Relaxed structures from a DFT study of the etch step (*Ge)3GeBr + HBr(g) → (*Ge)2GeBr2 + *GeH (HBr breaking the Ge-Ge back bond) on Ge(111), with one Br on each top Ge atom

They can include metastable forms, forms that only their symmetry keeps from distorting, and reference structures, such as a clean host or a free molecule. Many lattices were held, and may come from another functional. Learned potentials proposed many of the starting structures, and made any amorphous part.

A slab (10 Br, 54 Ge and 10 H atoms), relaxed in r2SCAN+rVV10 with the first 27 atoms held:
74
Lattice="11.9997 0 0 -5.9999 10.3921 0 0 0 27.5" pbc="T T F"
H 0 0 6
H 4 0 6
H 8 0 6
H -2 3.464 6
H 2 3.464 6
H 6 3.464 6
H -4 6.928 6
H 0 6.928 6
H 4 6.928 6
Ge 0 0 7.541
Ge 4 0 7.541
Ge 8 0 7.541
Ge -2 3.464 7.541
Ge 2 3.464 7.541
Ge 6 3.464 7.541
Ge -4 6.928 7.541
Ge 0 6.928 7.541
Ge 4 6.928 7.541
Ge 0 2.309 8.358
Ge 4 2.309 8.358
Ge 8 2.309 8.358
Ge -2 5.773 8.358
Ge 2 5.773 8.358
Ge 6 5.773 8.358
Ge -4 9.237 8.358
Ge 0 9.237 8.358
Ge 4 9.237 8.358
Ge 0.006 2.307 10.795
Ge 4.003 2.305 10.795
Ge 8.004 2.308 10.795
Ge -1.997 5.771 10.795
Ge 2.005 5.771 10.796
Ge 6.006 5.77 10.796
Ge -3.996 9.236 10.795
Ge 0.004 9.233 10.795
Ge 4.004 9.234 10.796
Ge 2.005 1.152 11.623
Ge 6.005 1.151 11.614
Ge 10.006 1.152 11.615
Ge 0.005 4.617 11.617
Ge 4.007 4.614 11.617
Ge 8.006 4.615 11.625
Ge -1.995 8.08 11.616
Ge 2.005 8.079 11.621
Ge 6.006 8.079 11.619
Ge 6.003 1.15 14.068
Ge 2.004 1.15 14.078
Ge 10.008 1.15 14.068
Ge 0.007 4.615 14.07
Ge 4.006 4.612 14.068
Ge 8.005 4.615 14.08
Ge -1.997 8.08 14.069
Ge 2.007 8.079 14.073
Ge 6.008 8.078 14.069
Ge 4.01 6.921 14.846
Ge -1.991 3.458 14.86
Ge 2.008 3.462 14.86
Ge 6.006 3.458 14.859
Ge -3.994 6.924 14.862
Ge 0.006 6.926 14.852
Ge -5.995 10.384 14.862
Ge -1.994 10.387 14.863
Ge 2.007 10.389 14.851
Br 8.015 0.014 17.167
Br 6.013 3.449 17.169
Br -1.981 3.454 17.169
Br 2.017 3.47 17.17
Br -3.985 6.927 17.172
Br -0.004 6.914 17.168
Br 4.03 6.914 17.159
Br -1.977 10.383 17.172
Br 6.005 10.379 17.172
H 1.983 8.103 18.877
Br 2.015 8.079 20.303

A slab (10 Br, 54 Ge and 10 H atoms), relaxed in r2SCAN+rVV10 with the first 27 atoms held:
74
Lattice="11.9997 0 0 -5.9999 10.3921 0 0 0 27.5" pbc="T T F"
H 0 0 6
H 4 0 6
H 8 0 6
H -2 3.464 6
H 2 3.464 6
H 6 3.464 6
H -4 6.928 6
H 0 6.928 6
H 4 6.928 6
Ge 0 0 7.541
Ge 4 0 7.541
Ge 8 0 7.541
Ge -2 3.464 7.541
Ge 2 3.464 7.541
Ge 6 3.464 7.541
Ge -4 6.928 7.541
Ge 0 6.928 7.541
Ge 4 6.928 7.541
Ge 0 2.309 8.358
Ge 4 2.309 8.358
Ge 8 2.309 8.358
Ge -2 5.773 8.358
Ge 2 5.773 8.358
Ge 6 5.773 8.358
Ge -4 9.237 8.358
Ge 0 9.237 8.358
Ge 4 9.237 8.358
Ge -0.043 9.26 10.735
Ge 0.014 2.303 10.791
Ge 8.015 2.307 10.797
Ge 3.992 2.352 10.816
Ge -1.995 5.756 10.797
Ge 2.007 5.798 10.806
Ge 6.013 5.764 10.813
Ge -4.036 9.224 10.817
Ge 3.989 9.223 10.807
Ge 2.011 1.149 11.627
Ge 10.021 1.145 11.612
Ge 5.998 1.152 11.555
Ge 0.02 4.609 11.61
Ge -1.998 8.08 11.56
Ge 1.924 8.133 11.553
Ge 8.01 4.608 11.658
Ge 4.014 4.667 11.7
Ge 5.972 8.045 11.698
Ge 6.073 1.067 13.977
H 3.322 7.329 13.994
Ge -1.878 8.061 13.983
Ge 1.979 8.099 13.982
Ge 2.063 1.118 14.081
Ge 10.08 1.121 14.064
Ge 0.065 4.567 14.061
Ge 8.057 4.584 14.131
Ge 4.092 4.569 14.189
Ge 6.097 8.024 14.187
Ge 6.081 3.311 14.823
Ge -3.819 6.93 14.826
Ge 0.065 6.865 14.832
Ge -1.925 10.348 14.831
Ge 2.08 10.376 14.827
Ge -1.93 3.421 14.871
Ge 2.062 3.426 14.895
Ge -5.932 10.353 14.896
Ge 4.656 6.552 15.563
Br 3.008 7.523 16.826
Br 8.059 0.156 17.136
Br 6 2.776 17.063
Br -0.082 6.778 17.14
Br -3.381 7.246 17.066
Br -1.995 10.381 17.137
Br -1.977 3.443 17.182
Br 2.031 3.462 17.206
Br 6.014 10.342 17.207
Br 5.746 5.927 17.501

A slab (10 Br, 54 Ge and 10 H atoms), relaxed in r2SCAN+rVV10 with the first 27 atoms held:
74
Lattice="11.9997 0 0 -5.9999 10.3921 0 0 0 27.5" pbc="T T F"
H 0 0 6
H 4 0 6
H 8 0 6
H -2 3.464 6
H 2 3.464 6
H 6 3.464 6
H -4 6.928 6
H 0 6.928 6
H 4 6.928 6
Ge 0 0 7.541
Ge 4 0 7.541
Ge 8 0 7.541
Ge -2 3.464 7.541
Ge 2 3.464 7.541
Ge 6 3.464 7.541
Ge -4 6.928 7.541
Ge 0 6.928 7.541
Ge 4 6.928 7.541
Ge 0 2.309 8.358
Ge 4 2.309 8.358
Ge 8 2.309 8.358
Ge -2 5.773 8.358
Ge 2 5.773 8.358
Ge 6 5.773 8.358
Ge -4 9.237 8.358
Ge 0 9.237 8.358
Ge 4 9.237 8.358
Ge 4 2.244 10.733
Ge -0.009 2.317 10.797
Ge 8.013 2.319 10.797
Ge -1.997 5.783 10.79
Ge 2.026 5.76 10.806
Ge 5.975 5.759 10.806
Ge -4.03 9.2 10.818
Ge 0.038 9.205 10.816
Ge 4.004 9.249 10.816
Ge 4.002 4.509 11.547
Ge 2 1.141 11.556
Ge 6.006 1.146 11.554
Ge 0.004 4.634 11.61
Ge 8.004 4.636 11.61
Ge -1.993 8.088 11.626
Ge 10.004 1.162 11.662
Ge 2.056 8.062 11.701
Ge 5.954 8.062 11.707
Ge 2.057 1.275 13.976
Ge 5.968 1.262 13.975
Ge 4.016 4.598 13.973
H 4.023 6.145 13.964
Ge 10.01 1.219 14.135
Ge -0.004 4.701 14.062
Ge 8.023 4.7 14.062
Ge -1.986 8.154 14.08
Ge 2.016 8.188 14.192
Ge 6.017 8.202 14.196
Ge 4.01 0.083 14.829
Ge 7.916 0.145 14.824
Ge 0.111 0.159 14.832
Ge 6.036 3.538 14.82
Ge 1.993 3.553 14.821
Ge -1.99 3.54 14.875
Ge -3.984 6.998 14.897
Ge 0.013 7 14.896
Ge 4.019 7.697 15.578
Br 4.042 5.757 16.801
Br 0.59 0.341 17.078
Br 7.412 0.315 17.065
Br 1.854 3.438 17.127
Br 6.171 3.413 17.128
Br -1.999 10.385 17.134
Br -1.993 3.465 17.186
Br 0.032 6.934 17.206
Br 7.989 6.936 17.207
Br 4.006 8.907 17.545
